Relaxed point defects in AsSbI6 (R3)

Each is one defect in a periodic cell, named by the atoms that it adds and removes. Nearby atoms may have rearranged, and its site needn't be the most stable one. Unless it was free, the lattice is the bulk crystal's, which may come from another functional.

One I vacancy (As6I35Sb6, charge +1), loosely relaxed in r2SCAN+rVV10:
47
Lattice="3.6491 10.5339 -6.7931 10.9472 2.1068 6.7931 10.9472 -2.1068 -6.7931" pbc="T T T"
I 12.272 8.431 -11.913
As 14.314 8.408 -10.229
I 13.252 2.056 -8.452
I 9.845 4.12 -8.451
I 13.42 6.501 -8.477
I 9.604 8.394 -8.428
I 12.169 -0.095 -5.14
I 15.72 2.05 -5.062
I 8.43 2.163 -5.083
I 4.969 4.249 -5.095
I 19.567 4.241 -5.096
I 12.248 4.265 -5.074
I 8.482 6.225 -5.075
I 15.809 6.179 -5.096
I 4.808 8.478 -5.074
I 12.075 8.479 -5.095
I 19.375 8.476 -5.109
I 15.948 10.55 -5.107
I 8.615 10.569 -5.088
Sb 14.63 0.015 -3.471
Sb 3.649 6.286 -3.474
Sb 10.914 6.331 -3.463
Sb 18.272 6.307 -3.468
Sb 7.224 0.086 -3.398
As 10.995 10.527 -3.25
As 7.318 4.24 -3.24
As 21.9 4.206 -3.242
As 18.235 10.506 -3.218
As 14.564 4.312 -3.142
I 2.543 -0.092 -1.664
I 9.89 -0.123 -1.691
I 17.204 -0.044 -1.679
I 6.093 2.209 -1.687
I 20.706 2.239 -1.685
I 9.6 4.154 -1.654
I 9.755 8.596 -1.654
I 17.064 8.566 -1.652
I 13.272 10.468 -1.671
I 13.414 2.281 -1.607
I 16.891 4.189 -1.622
I 6.174 6.185 -1.6
I 13.502 6.27 -1.628
I 8.536 1.97 1.656
I 15.846 2.004 1.699
I 12.1 4.274 1.693
I 12.169 8.32 1.686
Sb 10.97 2.105 3.307

One I vacancy (As6I35Sb6, charge -1), loosely relaxed in r2SCAN+rVV10:
47
Lattice="3.6491 10.5339 -6.7931 10.9472 2.1068 6.7931 10.9472 -2.1068 -6.7931" pbc="T T T"
I 12.517 8.599 -11.977
As 15.192 8.796 -10.215
I 13.204 2.098 -8.469
I 9.773 4.113 -8.469
I 13.323 6.326 -8.405
I 9.629 8.373 -8.44
I 16.957 8.22 -8.269
I 12.075 8.44 -5.171
I 15.413 2.008 -5.122
I 8.47 2.178 -5.12
I 5.013 4.227 -5.107
I 19.497 4.25 -5.117
I 8.486 6.233 -5.094
I 15.737 6.151 -5.125
I 19.376 8.478 -5.065
I 4.958 8.577 -5.075
I 15.914 10.57 -5.09
I 12.181 4.181 -5.04
I 8.489 10.531 -4.982
Sb 7.482 -0.024 -3.516
Sb 18.167 6.251 -3.453
Sb 14.16 -0.244 -3.403
Sb 10.935 6.341 -3.447
Sb 3.543 6.546 -3.357
As 14.505 4.088 -3.284
As 7.181 4.232 -3.289
As 21.901 4.226 -3.259
As 18.324 10.516 -3.225
As 10.92 10.619 -3.17
I 10.06 0.043 -1.773
I 2.568 -0.043 -1.679
I 6.108 2.212 -1.702
I 20.719 2.267 -1.669
I 16.884 4.072 -1.724
I 13.5 6.224 -1.677
I 13.31 10.448 -1.712
I 17.179 -0.093 -1.639
I 13.35 2.24 -1.586
I 9.575 4.245 -1.632
I 6.11 6.192 -1.611
I 9.774 8.584 -1.611
I 17.07 8.589 -1.633
I 8.486 2.019 1.702
I 15.895 1.966 1.691
I 12.11 4.302 1.689
I 12.119 8.394 1.684
Sb 10.965 2.117 3.314

One I vacancy (As6I35Sb6, charge -2, atomic moments summing to 0.6 μB), loosely relaxed in r2SCAN+rVV10:
47
Lattice="3.6491 10.5339 -6.7931 10.9472 2.1068 6.7931 10.9472 -2.1068 -6.7931" pbc="T T T"
I 12.516 8.609 -11.985
As 15.104 8.7 -10.2
I 13.207 2.007 -8.462
I 9.667 8.383 -8.46
I 9.765 4.077 -8.446
I 13.297 6.265 -8.356
I 16.968 8.25 -8.299
I 15.795 6.167 -5.152
I 12.07 8.442 -5.164
I 8.147 10.642 -5.226
I 15.44 2.071 -5.095
I 8.496 2.2 -5.11
I 19.514 4.191 -5.102
I 5.013 4.26 -5.1
I 8.481 6.278 -5.053
I 19.446 8.449 -5.097
I 15.956 10.534 -5.115
I 12.159 4.161 -4.981
I 4.931 8.533 -4.971
Sb 14.019 -0.269 -3.549
Sb 7.509 -0.003 -3.507
Sb 18.216 6.242 -3.45
Sb 10.956 6.421 -3.406
As 14.485 4.093 -3.272
As 21.918 4.12 -3.305
Sb 3.512 6.475 -3.321
As 18.362 10.506 -3.276
As 7.22 4.265 -3.247
As 10.794 10.673 -3.22
I 2.647 -0.02 -1.792
I 17.046 -0.078 -1.744
I 10.032 0.045 -1.744
I 6.121 2.226 -1.691
I 20.742 2.212 -1.668
I 16.892 4.115 -1.705
I 13.512 6.31 -1.694
I 17.141 8.575 -1.652
I 13.366 2.306 -1.551
I 9.566 4.247 -1.611
I 6.125 6.193 -1.587
I 9.771 8.589 -1.592
I 13.622 10.557 -1.522
I 15.941 1.946 1.652
I 8.453 1.975 1.738
I 12.091 4.358 1.669
I 12.135 8.407 1.694
Sb 10.943 1.97 3.403

One Sb vacancy (As6I36Sb5, charge -3), loosely relaxed in r2SCAN+rVV10:
47
Lattice="3.6491 10.5339 -6.7931 10.9472 2.1068 6.7931 10.9472 -2.1068 -6.7931" pbc="T T T"
I 12.215 8.354 -11.832
As 14.599 8.04 -10.141
I 13.345 2.191 -8.515
I 9.876 4.16 -8.467
I 13.451 6.377 -8.459
I 16.918 8.35 -8.476
I 9.595 8.42 -8.433
I 12.193 -0.068 -5.183
I 8.52 2.083 -5.173
I 19.482 4.274 -5.156
I 15.725 2.177 -5.113
I 4.95 4.273 -5.062
I 12.247 4.259 -5.096
I 15.786 6.233 -5.079
I 8.499 6.279 -5.102
I 12.078 8.538 -5.078
I 19.397 8.459 -5.076
I 8.611 10.564 -5.116
I 15.921 10.556 -5.099
I 4.712 8.427 -5.032
Sb 14.5 -0.036 -3.51
Sb 18.303 6.261 -3.483
Sb 7.47 0.058 -3.421
Sb 10.855 6.243 -3.379
As 6.912 4.367 -3.331
As 22.237 4.434 -3.337
As 18.241 10.575 -3.251
As 14.613 4.203 -3.237
As 10.956 10.511 -3.235
I 6.011 6.26 -1.752
I 2.552 -0.06 -1.659
I 13.373 2.237 -1.683
I 6.052 2.282 -1.674
I 16.901 4.098 -1.665
I 9.718 8.563 -1.662
I 17.088 -0.128 -1.621
I 9.775 0.026 -1.647
I 20.734 2.119 -1.602
I 9.684 4.271 -1.602
I 13.526 6.212 -1.613
I 17.058 8.591 -1.609
I 13.223 10.453 -1.617
I 15.792 1.958 1.695
I 12.172 4.251 1.732
I 8.474 2.082 1.752
I 12.224 8.306 1.759
Sb 10.908 2.218 3.419

One As vacancy (As5I36Sb6, charge -3), loosely relaxed in r2SCAN+rVV10:
47
Lattice="3.6491 10.5339 -6.7931 10.9472 2.1068 6.7931 10.9472 -2.1068 -6.7931" pbc="T T T"
I 12.249 8.484 -11.922
I 13.236 2.032 -8.455
I 9.606 8.346 -8.455
I 9.842 4.11 -8.426
I 13.441 6.37 -8.45
I 16.96 8.462 -8.445
I 12.173 -0.112 -5.178
I 4.79 8.44 -5.216
I 8.512 2.16 -5.058
I 15.743 2.27 -5.115
I 5.018 4.145 -5.075
I 12.259 4.206 -5.063
I 19.538 4.264 -5.137
I 8.548 6.201 -5.143
I 15.804 6.277 -5.122
I 12.097 8.45 -5.138
I 19.419 8.479 -5.072
I 8.622 10.536 -5.092
I 15.856 10.569 -5.124
Sb 10.961 6.304 -3.451
Sb 18.221 6.325 -3.472
Sb 14.361 -0.167 -3.438
Sb 7.578 -0.092 -3.408
Sb 3.641 6.604 -3.433
As 14.624 4.114 -3.302
As 7.172 4.186 -3.25
As 18.329 10.589 -3.295
As 21.969 4.237 -3.191
As 10.902 10.589 -3.19
I 13.376 2.249 -1.686
I 16.902 4.117 -1.661
I 6.217 6.34 -1.73
I 17.072 8.525 -1.664
I 2.564 -0.106 -1.641
I 17.161 -0.101 -1.639
I 9.737 -0.036 -1.609
I 20.703 2.239 -1.63
I 6.062 2.339 -1.6
I 9.59 4.228 -1.62
I 13.488 6.23 -1.634
I 9.753 8.578 -1.65
I 13.259 10.478 -1.637
I 15.719 1.963 1.702
I 12.095 4.258 1.705
I 12.107 8.339 1.714
I 8.485 2.068 1.751
Sb 10.943 2.097 3.341

One As vacancy (As5I36Sb6, charge -2, atomic moments summing to 0.7 μB), loosely relaxed in r2SCAN+rVV10:
47
Lattice="3.6491 10.5339 -6.7931 10.9472 2.1068 6.7931 10.9472 -2.1068 -6.7931" pbc="T T T"
I 12.24 8.505 -11.931
I 13.464 6.35 -8.5
I 9.626 8.357 -8.466
I 16.953 8.49 -8.468
I 13.254 2.051 -8.449
I 9.849 4.118 -8.42
I 12.182 -0.13 -5.2
I 4.747 8.437 -5.216
I 15.74 2.256 -5.103
I 12.25 4.221 -5.055
I 19.563 4.265 -5.117
I 8.535 6.208 -5.137
I 15.807 6.267 -5.113
I 12.082 8.438 -5.121
I 19.411 8.485 -5.078
I 8.616 10.548 -5.094
I 15.879 10.568 -5.106
I 8.507 2.159 -5.042
I 4.969 4.184 -5.045
Sb 14.393 -0.123 -3.484
Sb 10.947 6.312 -3.453
Sb 18.23 6.325 -3.475
Sb 3.636 6.564 -3.468
Sb 7.528 -0.096 -3.431
As 14.614 4.137 -3.286
As 18.306 10.57 -3.269
As 7.2 4.183 -3.232
As 21.953 4.227 -3.176
As 10.901 10.598 -3.187
I 13.384 2.248 -1.686
I 16.903 4.131 -1.665
I 6.2 6.339 -1.749
I 17.084 8.528 -1.664
I 2.563 -0.114 -1.627
I 9.755 -0.15 -1.635
I 17.161 -0.083 -1.647
I 20.715 2.249 -1.622
I 6.058 2.334 -1.605
I 9.582 4.176 -1.627
I 13.466 6.232 -1.641
I 9.739 8.589 -1.65
I 13.246 10.491 -1.63
I 8.501 2.049 1.74
I 15.776 1.986 1.743
I 12.1 4.257 1.716
I 12.135 8.349 1.721
Sb 10.95 2.095 3.341

One interstitial I atom (As6I37Sb6, charge +1), loosely relaxed in r2SCAN+rVV10:
49
Lattice="3.6491 10.5339 -6.7931 10.9472 2.1068 6.7931 10.9472 -2.1068 -6.7931" pbc="T T T"
I 12.156 8.245 -11.515
As 14.595 8.328 -9.739
I 13.283 2.083 -8.641
I 9.964 4.154 -8.549
I 16.963 8.323 -8.272
I 9.578 8.402 -8.261
I 13.494 6.34 -8.238
I 10.66 -0.053 -6.985
I 19.625 4.479 -5.362
I 12.307 4.192 -5.068
I 5.014 4.267 -5.102
I 8.531 6.142 -5.083
I 19.425 8.509 -5.069
I 4.836 8.579 -5.058
I 15.989 10.566 -5.089
I 8.44 2.146 -4.98
I 15.812 6.225 -5.018
I 12.086 8.428 -5.03
I 8.607 10.557 -5.004
I 15.89 2.127 -4.917
I 12.138 0.136 -4.489
As 22.009 4.457 -3.585
Sb 18.286 6.408 -3.457
Sb 10.947 6.183 -3.426
Sb 3.838 6.34 -3.43
Sb 7.306 -0.051 -3.276
Sb 14.891 -0.012 -3.191
As 7.321 4.123 -3.224
As 11.038 10.372 -3.246
As 14.672 4.236 -3.124
As 18.322 10.576 -3.129
I 20.051 2.365 -2.522
I 2.547 -0.103 -1.664
I 13.328 10.505 -1.686
I 6.039 2.271 -1.594
I 9.595 4.091 -1.609
I 6.175 6.234 -1.599
I 13.503 6.258 -1.635
I 9.816 8.539 -1.639
I 17.105 8.55 -1.616
I 17.289 -0.133 -1.501
I 13.555 2.26 -1.482
I 16.903 4.282 -1.532
I 9.814 -0.225 -1.387
I 8.562 1.849 1.545
I 12.133 4.274 1.548
I 12.237 8.429 1.586
I 15.871 2.012 1.811
Sb 10.972 2.092 3.153

One interstitial I atom (As6I37Sb6, charge -1), loosely relaxed in r2SCAN+rVV10:
49
Lattice="3.6491 10.5339 -6.7931 10.9472 2.1068 6.7931 10.9472 -2.1068 -6.7931" pbc="T T T"
I 12.551 8.826 -12.277
As 14.643 8.437 -9.987
I 10.292 7.316 -9.885
I 13.206 2.081 -8.485
I 9.709 4.001 -8.369
I 13.463 6.39 -8.377
I 16.698 8.359 -8.263
I 8.9 9.525 -7.604
I 18.87 8.228 -5.494
I 15.735 10.562 -5.18
I 19.452 4.136 -5.052
I 4.963 4.305 -5.138
I 8.552 6.321 -5.084
I 4.823 8.539 -5.064
I 8.417 2.201 -5.016
I 12.208 4.212 -5.002
I 15.642 6.115 -4.991
I 12.017 8.483 -4.998
I 12.219 -0.032 -4.864
I 15.676 2.08 -4.927
I 8.332 10.432 -4.454
Sb 7.369 -0.124 -3.586
Sb 3.596 6.317 -3.494
Sb 18.153 6.279 -3.492
Sb 10.874 6.338 -3.379
As 21.789 4.149 -3.234
As 7.236 4.255 -3.155
Sb 14.572 0.123 -3.106
As 14.495 4.242 -3.071
As 10.937 10.549 -3.11
As 18.775 10.514 -2.958
I 6.019 2.312 -1.786
I 20.675 2.305 -1.668
I 13.312 10.503 -1.674
I 9.721 -0.13 -1.623
I 9.5 4.135 -1.558
I 16.839 4.151 -1.558
I 6.133 6.258 -1.58
I 13.506 6.306 -1.578
I 17.291 8.567 -1.547
I 17.209 -0.101 -1.44
I 13.244 2.359 -1.419
I 9.862 8.457 -1.444
I 8.085 1.859 1.649
I 11.991 4.337 1.631
I 15.777 1.997 1.703
I 12.164 8.438 1.658
Sb 10.862 2.036 3.158
I 13.05 2.128 4.975

One interstitial Sb atom (As6I36Sb7, charge +5), loosely relaxed in r2SCAN+rVV10:
49
Lattice="3.6491 10.5339 -6.7931 10.9472 2.1068 6.7931 10.9472 -2.1068 -6.7931" pbc="T T T"
As 14.596 8.441 -10.069
I 13.316 6.393 -8.507
I 9.597 8.308 -8.508
I 16.867 8.309 -8.489
I 9.768 4.075 -8.381
I 13.167 2.057 -8.282
I 12.253 8.502 -5.333
I 8.65 10.714 -5.277
I 19.509 4.216 -5.24
I 12.235 4.284 -5.184
I 4.706 8.393 -5.157
I 19.351 8.481 -5.168
I 23.169 10.473 -5.157
I 12.055 -0.157 -5.117
I 15.657 2.13 -5.106
I 8.411 2.187 -5.105
I 15.752 6.255 -5.075
I 15.899 10.553 -5.124
I 8.379 6.692 -4.44
As 10.903 11.019 -3.699
Sb 11.442 6.46 -3.629
Sb 7.246 -0.26 -3.5
As 6.98 3.795 -3.547
Sb 18.15 6.389 -3.477
Sb 3.452 6.479 -3.476
Sb 14.443 0.029 -3.45
As 18.283 10.455 -3.388
As 14.715 4.134 -3.287
As 21.915 4.174 -2.945
I 17.156 0.071 -1.885
I 13.176 10.614 -1.771
I 2.514 -0.162 -1.66
I 9.819 -0.151 -1.701
I 5.99 2.109 -1.742
I 13.391 2.219 -1.689
I 16.919 4.114 -1.732
I 17.121 8.496 -1.676
I 20.676 2.175 -1.615
I 9.787 4.231 -1.559
I 13.622 6.232 -1.644
I 5.79 6.101 -1.409
Sb 8.522 6.706 -1.422
I 10.6 8.829 -1.408
I 8.546 2.183 1.533
I 15.794 1.893 1.612
I 15.873 6.185 1.646
I 12.233 4.206 1.835
I 12.097 8.253 1.76
Sb 11.153 2.081 3.367

One interstitial Sb atom (As6I36Sb7, charge +3), loosely relaxed in r2SCAN+rVV10:
49
Lattice="3.6491 10.5339 -6.7931 10.9472 2.1068 6.7931 10.9472 -2.1068 -6.7931" pbc="T T T"
I 12.316 8.454 -11.859
As 14.397 8.481 -10.012
I 9.816 4.128 -8.461
I 13.326 6.482 -8.474
I 9.596 8.407 -8.458
I 13.249 2.08 -8.438
I 16.941 8.38 -8.357
I 8.495 6.267 -5.161
I 4.842 8.498 -5.161
I 8.57 10.518 -5.163
I 8.422 2.225 -5.075
I 15.773 2.183 -5.087
I 4.893 4.192 -5.077
I 19.553 4.197 -5.053
I 12.271 4.257 -5.134
I 15.773 6.214 -5.073
I 12.167 8.438 -5.058
I 19.401 8.498 -5.103
I 15.923 10.551 -5.095
I 12.126 0.013 -5.047
Sb 11.124 6.271 -3.452
Sb 7.163 -0.06 -3.426
Sb 14.519 0.178 -3.409
Sb 3.51 6.176 -3.443
Sb 18.274 6.357 -3.45
Sb 7.294 8.429 -3.398
As 7.362 4.01 -3.298
As 21.766 4.184 -3.252
As 14.723 4.282 -3.278
As 18.223 10.476 -3.304
As 11.121 10.695 -3.274
I 2.55 -0.07 -1.685
I 17.213 -0.036 -1.68
I 6.053 2.231 -1.688
I 9.587 4.072 -1.667
I 17.073 8.577 -1.67
I 13.275 10.502 -1.653
I 9.795 -0.102 -1.628
I 13.43 2.233 -1.631
I 20.73 2.257 -1.623
I 16.897 4.227 -1.637
I 13.495 6.228 -1.647
I 6.156 6.278 -1.592
I 9.705 8.513 -1.593
I 15.814 1.982 1.64
I 8.478 1.946 1.707
I 12.081 4.262 1.664
I 12.131 8.319 1.658
Sb 11.094 2.14 3.349

One interstitial As atom (As7I36Sb6, charge +5), loosely relaxed in r2SCAN+rVV10:
49
Lattice="3.6491 10.5339 -6.7931 10.9472 2.1068 6.7931 10.9472 -2.1068 -6.7931" pbc="T T T"
As 14.603 8.48 -10.112
I 13.373 6.424 -8.485
I 9.635 8.279 -8.451
I 16.899 8.392 -8.501
I 9.835 4.075 -8.386
I 13.218 2.068 -8.331
I 12.354 8.532 -5.32
I 8.622 10.772 -5.334
I 12.325 4.271 -5.21
I 4.647 8.455 -5.168
I 12.03 -0.094 -5.121
I 8.355 2.157 -5.134
I 15.766 2.195 -5.105
I 19.611 4.259 -5.085
I 19.373 8.467 -5.092
I 23.17 10.457 -5.116
I 15.817 6.23 -5.047
I 15.902 10.496 -5.007
I 8.284 6.657 -4.685
Sb 11.57 6.468 -3.656
As 10.798 11.041 -3.744
As 6.873 3.729 -3.635
Sb 7.22 -0.304 -3.443
Sb 14.399 0.089 -3.405
As 14.825 4.119 -3.369
Sb 18.273 6.278 -3.428
Sb 3.463 6.463 -3.409
As 18.253 10.366 -3.324
As 21.864 4.153 -3.026
As 8.507 6.719 -2.08
I 17.101 0.044 -1.852
I 9.817 -0.115 -1.689
I 5.951 2.14 -1.749
I 13.383 2.225 -1.685
I 16.934 4.079 -1.698
I 13.614 6.289 -1.686
I 2.514 -0.132 -1.617
I 20.686 2.175 -1.563
I 9.625 4.431 -1.584
I 17.16 8.516 -1.562
I 12.988 10.439 -1.639
I 10.529 8.8 -1.441
I 6.079 6.285 -1.334
I 15.796 1.851 1.64
I 8.517 2.213 1.599
I 15.729 6.064 1.629
I 12.127 8.268 1.804
I 12.107 4.074 1.852
Sb 11.127 2.026 3.514

One interstitial As atom (As7I36Sb6, charge +3), loosely relaxed in r2SCAN+rVV10:
49
Lattice="3.6491 10.5339 -6.7931 10.9472 2.1068 6.7931 10.9472 -2.1068 -6.7931" pbc="T T T"
I 12.31 8.487 -11.894
As 14.464 8.497 -10.019
I 9.823 4.14 -8.458
I 13.338 6.468 -8.499
I 9.615 8.44 -8.48
I 13.25 2.099 -8.437
I 16.962 8.283 -8.42
I 8.41 2.243 -5.111
I 15.758 2.164 -5.106
I 4.915 4.204 -5.078
I 19.562 4.213 -5.052
I 12.228 4.261 -5.13
I 15.786 6.207 -5.065
I 8.46 6.359 -5.089
I 4.947 8.454 -5.097
I 19.411 8.5 -5.081
I 8.493 10.442 -5.078
I 15.941 10.556 -5.117
I 12.136 -0.014 -5.044
I 12.152 8.463 -5.034
Sb 7.232 -0.026 -3.481
Sb 3.506 6.217 -3.464
Sb 18.274 6.351 -3.459
Sb 14.564 0.156 -3.423
Sb 11.09 6.247 -3.449
As 7.297 8.42 -3.359
As 7.316 4.067 -3.281
As 18.235 10.509 -3.271
As 21.8 4.183 -3.221
As 14.692 4.266 -3.233
As 11.077 10.621 -3.239
I 2.509 -0.052 -1.718
I 17.18 -0.039 -1.68
I 6.075 2.273 -1.68
I 9.597 4.078 -1.684
I 17.065 8.591 -1.684
I 9.889 -0.126 -1.613
I 13.441 2.221 -1.64
I 20.72 2.252 -1.645
I 16.888 4.201 -1.642
I 13.489 6.21 -1.636
I 6.216 6.331 -1.639
I 9.615 8.544 -1.618
I 13.215 10.448 -1.626
I 12.149 8.33 1.638
I 8.453 1.916 1.684
I 15.852 1.998 1.653
I 12.066 4.249 1.691
Sb 11.024 2.114 3.301

One interstitial As atom (As7I36Sb6, charge +2, atomic moments summing to 0.6 μB), loosely relaxed in r2SCAN+rVV10:
49
Lattice="3.6491 10.5339 -6.7931 10.9472 2.1068 6.7931 10.9472 -2.1068 -6.7931" pbc="T T T"
I 12.352 8.431 -11.907
As 14.494 8.456 -10.025
I 9.796 4.125 -8.466
I 13.376 6.453 -8.468
I 9.649 8.392 -8.473
I 13.198 2.065 -8.435
I 16.972 8.285 -8.422
I 8.733 10.816 -5.275
I 12.168 -0.072 -5.073
I 8.406 2.215 -5.104
I 15.715 2.228 -5.088
I 19.535 4.228 -5.096
I 12.188 4.262 -5.099
I 15.759 6.234 -5.076
I 4.939 8.424 -5.066
I 12.099 8.467 -5.077
I 19.423 8.495 -5.094
I 15.974 10.564 -5.104
I 4.879 4.154 -5.05
I 8.408 6.358 -5.032
Sb 7.275 -0.038 -3.499
Sb 14.621 0.119 -3.476
Sb 18.257 6.345 -3.492
Sb 3.55 6.19 -3.421
Sb 11.041 6.281 -3.439
As 7.282 8.452 -3.35
As 21.819 4.193 -3.255
As 11.035 10.683 -3.324
As 7.236 4.088 -3.194
As 14.641 4.264 -3.204
As 18.26 10.51 -3.248
I 2.573 -0.071 -1.677
I 17.229 0.02 -1.721
I 6.097 2.147 -1.667
I 20.7 2.238 -1.665
I 9.561 4.116 -1.655
I 9.603 8.624 -1.688
I 17.072 8.584 -1.677
I 13.227 10.454 -1.673
I 9.915 -0.129 -1.634
I 13.433 2.247 -1.628
I 16.866 4.223 -1.633
I 13.446 6.251 -1.619
I 6.001 5.989 -1.461
I 15.87 1.97 1.647
I 8.57 1.984 1.663
I 12.082 4.264 1.698
I 12.126 8.325 1.672
Sb 11.035 2.113 3.344

I in place of one Sb atom (As6I37Sb5, charge +2), loosely relaxed in r2SCAN+rVV10:
48
Lattice="3.6491 10.5339 -6.7931 10.9472 2.1068 6.7931 10.9472 -2.1068 -6.7931" pbc="T T T"
I 12.274 8.551 -11.943
As 14.611 8.551 -10.019
I 13.312 2.095 -8.579
I 13.356 6.388 -8.559
I 9.859 4.163 -8.498
I 16.865 8.344 -8.418
I 9.604 8.362 -8.444
I 4.832 8.47 -5.223
I 8.41 2.197 -5.067
I 19.514 4.214 -5.063
I 8.499 6.201 -5.096
I 15.777 6.191 -5.067
I 12.103 8.448 -5.058
I 19.325 8.503 -5.075
I 15.904 10.553 -5.073
I 12.181 -0.107 -5.043
I 15.761 2.146 -5.017
I 12.255 4.21 -5.026
I 8.623 10.507 -4.974
I 3.611 6.336 -3.607
Sb 7.213 -0.019 -3.463
Sb 10.957 6.321 -3.461
Sb 14.662 -0.008 -3.375
Sb 18.195 6.342 -3.427
As 7.357 4.164 -3.255
As 21.778 4.184 -3.285
As 14.565 4.199 -3.183
As 10.991 10.544 -3.167
As 18.237 10.499 -3.201
I 6.039 2.241 -1.688
I 13.427 6.226 -1.664
I 6.094 6.286 -1.74
I 17.046 8.538 -1.66
I 13.315 10.537 -1.65
I 9.837 -0.16 -1.607
I 17.189 -0.068 -1.616
I 13.402 2.234 -1.598
I 20.766 2.339 -1.63
I 9.481 4.137 -1.618
I 2.495 -0.152 -1.526
I 16.846 4.266 -1.492
I 9.9 8.554 -1.439
I 15.826 6.358 1.526
I 12.134 8.416 1.479
I 12.025 4.27 1.631
I 8.492 1.934 1.724
I 15.751 2.014 1.73
Sb 10.979 2.079 3.302

I in place of one Sb atom (As6I37Sb5, charge -2), loosely relaxed in r2SCAN+rVV10:
48
Lattice="3.6491 10.5339 -6.7931 10.9472 2.1068 6.7931 10.9472 -2.1068 -6.7931" pbc="T T T"
I 12.266 8.424 -11.861
As 14.793 8.436 -10.401
I 16.993 8.471 -8.576
I 9.586 8.404 -8.465
I 13.594 4.46 -8.388
I 13.407 7.248 -8.13
I 12.238 -0.086 -5.31
I 8.453 2.083 -5.257
I 15.75 2.24 -5.205
I 19.487 4.176 -5.178
I 8.606 6.222 -5.169
I 8.657 10.561 -5.158
I 15.784 6.22 -5.097
I 19.433 8.436 -5.108
I 15.927 10.484 -5.119
I 12.199 4.203 -4.961
I 4.992 4.4 -5.029
I 12.094 8.578 -5.001
I 4.653 8.429 -4.897
As 21.967 4.167 -3.622
Sb 14.69 0.036 -3.509
Sb 7.45 0.112 -3.425
As 7.04 4.379 -3.403
Sb 18.296 6.291 -3.44
Sb 10.861 6.177 -3.291
As 10.94 10.427 -3.298
As 18.266 10.548 -3.32
As 14.645 4.224 -3.247
I 2.359 3.684 -1.945
I 9.862 0.229 -1.762
I 20.791 6.108 -1.766
I 17.025 -0.048 -1.659
I 20.623 2.032 -1.705
I 13.481 2.205 -1.674
I 6.113 2.312 -1.699
I 16.931 4.128 -1.665
I 6.422 6.295 -1.74
I 17.104 8.492 -1.655
I 9.674 8.585 -1.689
I 2.497 -0.21 -1.639
I 9.762 4.19 -1.611
I 13.568 6.192 -1.608
I 13.186 10.416 -1.596
I 12.075 4.101 1.628
I 12.101 8.057 1.58
I 8.447 2.03 1.714
I 15.756 1.991 1.742
Sb 10.829 2.061 3.412

I in place of one Sb atom (As6I37Sb5, charge +1, atomic moments summing to 0.7 μB), loosely relaxed in r2SCAN+rVV10:
48
Lattice="3.6491 10.5339 -6.7931 10.9472 2.1068 6.7931 10.9472 -2.1068 -6.7931" pbc="T T T"
I 12.257 8.497 -11.895
As 14.588 8.541 -10.01
I 13.293 2.167 -8.607
I 13.334 6.408 -8.525
I 9.584 8.379 -8.437
I 16.859 8.361 -8.404
I 8.335 2.17 -5.153
I 15.731 2.129 -5.053
I 12.268 4.211 -5.086
I 4.924 4.329 -5.059
I 8.533 6.203 -5.078
I 15.761 6.192 -5.097
I 4.838 8.473 -5.129
I 12.109 8.458 -5.099
I 19.32 8.494 -5.095
I 8.605 10.545 -5.05
I 15.898 10.568 -5.063
I 12.146 -0.109 -5.046
I 19.469 4.124 -5.009
Sb 7.242 0.036 -3.498
Sb 10.987 6.304 -3.493
I 3.612 6.389 -3.513
Sb 14.636 -0.014 -3.402
As 21.788 4.257 -3.412
Sb 18.184 6.344 -3.442
As 14.593 4.209 -3.192
As 10.968 10.545 -3.216
As 18.233 10.519 -3.214
As 7.41 4.268 -3.053
I 9.719 4.012 -1.671
I 20.773 6.264 -1.749
I 17.046 8.538 -1.656
I 2.513 -0.121 -1.582
I 9.838 -0.126 -1.612
I 17.164 -0.087 -1.637
I 13.427 2.229 -1.607
I 6.116 2.256 -1.605
I 20.798 2.295 -1.631
I 16.867 4.223 -1.563
I 13.488 6.224 -1.644
I 9.736 8.569 -1.645
I 13.25 10.487 -1.63
I 6.453 6.223 -1.469
I 11.748 8.262 1.376
I 8.499 1.97 1.716
I 15.753 2.016 1.721
I 12.04 4.249 1.66
Sb 10.945 2.119 3.36

I in place of one Sb atom (As6I37Sb5, charge -1, atomic moments summing to 0.7 μB), relaxed in r2SCAN+rVV10:
48
Lattice="3.6491 10.5339 -6.7931 10.9472 2.1068 6.7931 10.9472 -2.1068 -6.7931" pbc="T T T"
I 12.25 8.42 -11.881
As 14.813 8.443 -10.461
I 16.967 8.47 -8.576
I 9.965 4.075 -8.534
I 13.935 4.342 -8.459
I 9.597 8.444 -8.469
I 13.405 7.098 -8.143
I 12.18 -0.104 -5.281
I 8.429 2.144 -5.193
I 15.778 2.231 -5.162
I 8.554 6.207 -5.178
I 8.638 10.558 -5.154
I 19.538 4.2 -5.141
I 15.845 6.249 -5.053
I 19.429 8.458 -5.097
I 15.928 10.504 -5.113
I 12.227 4.218 -5.02
I 4.94 4.348 -5.041
I 4.706 8.445 -4.954
I 12.1 8.591 -5.035
As 21.946 4.233 -3.637
Sb 14.716 0.034 -3.463
As 7.05 4.234 -3.524
Sb 7.403 0.041 -3.386
Sb 18.302 6.359 -3.378
As 18.233 10.595 -3.376
Sb 10.856 6.194 -3.33
As 10.947 10.419 -3.345
As 14.632 4.223 -3.23
I 2.379 3.613 -1.869
I 9.785 0.142 -1.702
I 20.604 2.083 -1.693
I 13.424 2.219 -1.695
I 6.114 2.285 -1.71
I 6.373 6.259 -1.728
I 9.67 8.558 -1.694
I 2.48 -0.185 -1.645
I 17.01 -0.053 -1.645
I 16.913 4.136 -1.647
I 9.717 4.205 -1.637
I 13.522 6.205 -1.62
I 17.099 8.503 -1.642
I 13.177 10.437 -1.603
I 12.042 4.141 1.619
I 12.158 8.143 1.642
I 8.43 2.029 1.727
I 15.713 1.997 1.724
Sb 10.812 2.103 3.439
